Relaxed structures: P-3m1 CaI2(0001) on P42/mnm GeO2(101)

4 cells of CaI2(0001) on 3 of GeO2(101), with [11-20] along [010]; the film is strained by +1.8% and −1.6% in the plane and −0.3% along its normal. The learned potential PET-MAD placed the film on the substrate, for up to three pairs of terminations. DFT then relaxed up to 6 Å on each side of the interface, with the rest of the substrate held and the rest of the film rigid, and the same atoms of each slab alone.

The interface (12 Ca, 48 Ge, 24 I and 96 O atoms), relaxed in r2SCAN+rVV10:
180
Lattice="4.3996 0 0 0 15.7674 0 0 0 53.76" pbc="T T F"
O 0.731 1.677 7.264
O 1.466 4.305 7.265
O 0.731 6.933 7.264
O 1.466 9.561 7.265
O 0.731 12.189 7.264
O 1.466 14.817 7.265
Ge 0.379 0.202 8.136
Ge 1.815 2.829 8.136
Ge 0.379 5.458 8.136
Ge 1.815 8.085 8.136
Ge 0.379 10.714 8.136
Ge 1.815 13.34 8.136
O 2.976 1.628 8.82
O 3.619 4.257 8.825
O 2.976 6.884 8.82
O 3.619 9.513 8.825
O 2.976 12.139 8.82
O 3.619 14.769 8.825
O 0.921 0.387 9.861
O 1.278 3.014 9.861
O 0.921 5.643 9.861
O 1.278 8.269 9.861
O 0.921 10.898 9.861
O 1.278 13.525 9.861
Ge 2.243 1.548 10.549
Ge 2.243 6.803 10.549
Ge 2.243 12.059 10.549
Ge 4.356 4.176 10.55
Ge 4.356 9.431 10.55
Ge 4.356 14.687 10.55
O 3.079 0.058 11.299
O 3.519 2.686 11.3
O 3.079 5.314 11.299
O 3.519 7.942 11.3
O 3.079 10.57 11.299
O 3.519 13.198 11.3
O 1.348 1.473 12.219
O 0.853 4.1 12.219
O 1.348 6.729 12.219
O 0.853 9.356 12.219
O 1.348 11.984 12.219
O 0.853 14.612 12.219
Ge 0 2.609 12.96
Ge 2.2 5.237 12.96
Ge 0 7.865 12.96
Ge 2.2 10.493 12.96
Ge 0 13.121 12.96
Ge 2.2 15.749 12.96
O 3.544 1.106 13.695
O 3.055 3.734 13.695
O 3.544 6.362 13.695
O 3.055 8.99 13.695
O 3.544 11.618 13.695
O 3.055 14.246 13.695
O 0.856 2.539 14.631
O 1.344 5.167 14.631
O 0.856 7.795 14.631
O 1.344 10.422 14.631
O 0.856 13.05 14.631
O 1.344 15.678 14.631
Ge 0 1.036 15.367
Ge 2.2 3.664 15.367
Ge 0 6.292 15.367
Ge 2.2 8.92 15.367
Ge 0 11.548 15.367
Ge 2.2 14.176 15.367
O 3.055 2.161 16.102
O 3.544 4.789 16.102
O 3.055 7.417 16.102
O 3.544 10.045 16.102
O 3.055 12.673 16.102
O 3.544 15.301 16.102
O 0.856 0.966 17.038
O 1.344 3.594 17.038
O 0.856 6.222 17.038
O 1.344 8.85 17.038
O 0.856 11.478 17.038
O 1.344 14.105 17.038
Ge 2.2 2.091 17.773
Ge 0 4.719 17.773
Ge 2.2 7.347 17.773
Ge 0 9.975 17.773
Ge 2.2 12.603 17.773
Ge 0 15.231 17.773
O 3.055 0.588 18.509
O 3.544 3.216 18.509
O 3.055 5.844 18.509
O 3.544 8.472 18.509
O 3.055 11.1 18.509
O 3.544 13.728 18.509
O 1.344 2.021 19.445
O 0.856 4.649 19.445
O 1.344 7.277 19.445
O 0.856 9.905 19.445
O 1.344 12.532 19.445
O 0.856 15.16 19.445
Ge 2.2 0.518 20.18
Ge 0 3.146 20.18
Ge 2.2 5.774 20.18
Ge 0 8.402 20.18
Ge 2.2 11.03 20.18
Ge 0 13.658 20.18
O 3.545 1.655 20.922
O 3.057 4.282 20.922
O 3.549 6.907 20.92
O 3.049 9.532 20.918
O 3.544 12.165 20.922
O 3.048 14.788 20.915
O 1.319 0.437 21.839
O 0.882 3.064 21.844
O 1.326 5.7 21.846
O 0.879 8.323 21.841
O 1.319 10.953 21.843
O 0.873 13.578 21.843
Ge 0.043 1.57 22.589
Ge 2.161 4.202 22.589
Ge 0.043 6.832 22.588
Ge 2.156 9.459 22.586
Ge 0.037 12.085 22.59
Ge 2.155 14.712 22.583
O 3.481 0.094 23.273
O 3.119 2.73 23.271
O 3.496 5.357 23.28
O 3.112 7.985 23.276
O 3.485 10.61 23.278
O 3.1 13.237 23.277
O 0.794 1.473 24.313
O 1.426 4.116 24.325
O 0.809 6.746 24.317
O 1.408 9.376 24.314
O 0.784 11.996 24.323
O 1.388 14.625 24.309
Ge 4.068 0.209 24.984
Ge 2.564 2.859 24.992
Ge 4.075 5.493 24.995
Ge 2.528 8.107 24.989
Ge 4.047 10.738 24.995
Ge 2.514 13.364 24.988
O 2.956 1.372 25.837
O 3.675 4.011 25.846
O 2.958 6.637 25.85
O 3.648 9.256 25.849
O 2.933 11.889 25.844
O 3.629 14.508 25.844
I 0.914 6.82 28.864
I 0.985 14.704 28.886
I 3.114 2.841 28.974
I 3.141 10.722 28.99
Ca 0.928 1.52 30.727
Ca 3.116 5.472 30.652
Ca 0.936 9.394 30.731
Ca 3.171 13.355 30.671
I 0.918 4.159 32.45
I 3.136 0.164 32.475
I 3.134 8.033 32.474
I 0.964 12.031 32.458
I 3.135 2.774 35.906
I 0.936 6.716 35.906
I 3.135 10.658 35.906
I 0.936 14.599 35.906
Ca 0.937 1.444 37.685
Ca 3.137 5.386 37.685
Ca 0.937 9.328 37.685
Ca 3.137 13.269 37.685
I 3.138 0.114 39.465
I 0.938 4.056 39.465
I 3.138 7.997 39.465
I 0.938 11.939 39.465
I 3.128 2.712 42.917
I 0.929 6.654 42.917
I 3.128 10.595 42.917
I 0.929 14.537 42.917
Ca 0.93 1.377 44.694
Ca 3.13 5.318 44.694
Ca 0.93 9.26 44.694
Ca 3.13 13.202 44.694
I 3.131 0.044 46.462
I 0.931 3.986 46.462
I 3.131 7.928 46.462
I 0.931 11.87 46.462

The strained slab of P-3m1 CaI2(0001) alone (12 Ca and 24 I atoms), relaxed in r2SCAN+rVV10:
36
Lattice="4.3996 0 0 0 15.7674 0 0 0 30.72" pbc="T T F"
I 3.131 2.866 6.584
I 0.931 6.808 6.584
I 3.131 10.75 6.584
I 0.931 14.691 6.584
Ca 0.931 1.532 8.352
Ca 3.131 5.474 8.352
Ca 0.931 9.415 8.352
Ca 3.131 13.357 8.352
I 3.132 0.2 10.126
I 0.932 4.141 10.126
I 3.132 8.083 10.126
I 0.932 12.025 10.126
I 3.132 2.806 13.579
I 0.932 6.748 13.579
I 3.132 10.69 13.579
I 0.932 14.632 13.579
Ca 0.934 1.476 15.359
Ca 3.134 5.418 15.359
Ca 0.934 9.36 15.359
Ca 3.134 13.302 15.359
I 3.134 0.146 17.139
I 0.934 4.088 17.139
I 3.134 8.03 17.139
I 0.934 11.971 17.139
I 3.125 2.744 20.59
I 0.925 6.686 20.59
I 3.125 10.628 20.59
I 0.925 14.57 20.59
Ca 0.927 1.409 22.368
Ca 3.127 5.351 22.368
Ca 0.927 9.292 22.368
Ca 3.127 13.234 22.368
I 3.127 0.076 24.136
I 0.927 4.018 24.136
I 3.127 7.96 24.136
I 0.927 11.902 24.136
